Relaxed crystal structures

W2C (Pnma), relaxed in r2SCAN:
{"group": "Pnma", "cell": {"a": 10.5, "b": 3.042, "c": 4.666}, "sites": [["W", "4c", 0.0451, 0.25, 0.2584], ["W", "4c", 0.2067, 0.25, 0.741], ["C", "4c", 0.3776, 0.25, 0.4952]]}

WBeB (Pnma), relaxed in r2SCAN:
{"group": "Pnma", "cell": {"a": 5.476, "b": 3.152, "c": 6.575}, "sites": [["W", "4c", 0.0206, 0.25, 0.6775], ["Be", "4c", 0.1426, 0.25, 0.0569], ["B", "4c", 0.7714, 0.25, 0.1258]]}

TaBeB (Pnma), relaxed in r2SCAN:
{"group": "Pnma", "cell": {"a": 5.659, "b": 3.263, "c": 6.576}, "sites": [["Ta", "4c", 0.0127, 0.25, 0.6778], ["Be", "4c", 0.1539, 0.25, 0.0599], ["B", "4c", 0.7859, 0.25, 0.1063]]}

CrBeB (Pnma), no spin, relaxed in r2SCAN:
{"group": "Pnma", "cell": {"a": 5.182, "b": 2.968, "c": 6.156}, "sites": [["Cr", "4c", 0.0211, 0.25, 0.6751], ["Be", "4c", 0.1458, 0.25, 0.0597], ["B", "4c", 0.7617, 0.25, 0.1309]]}
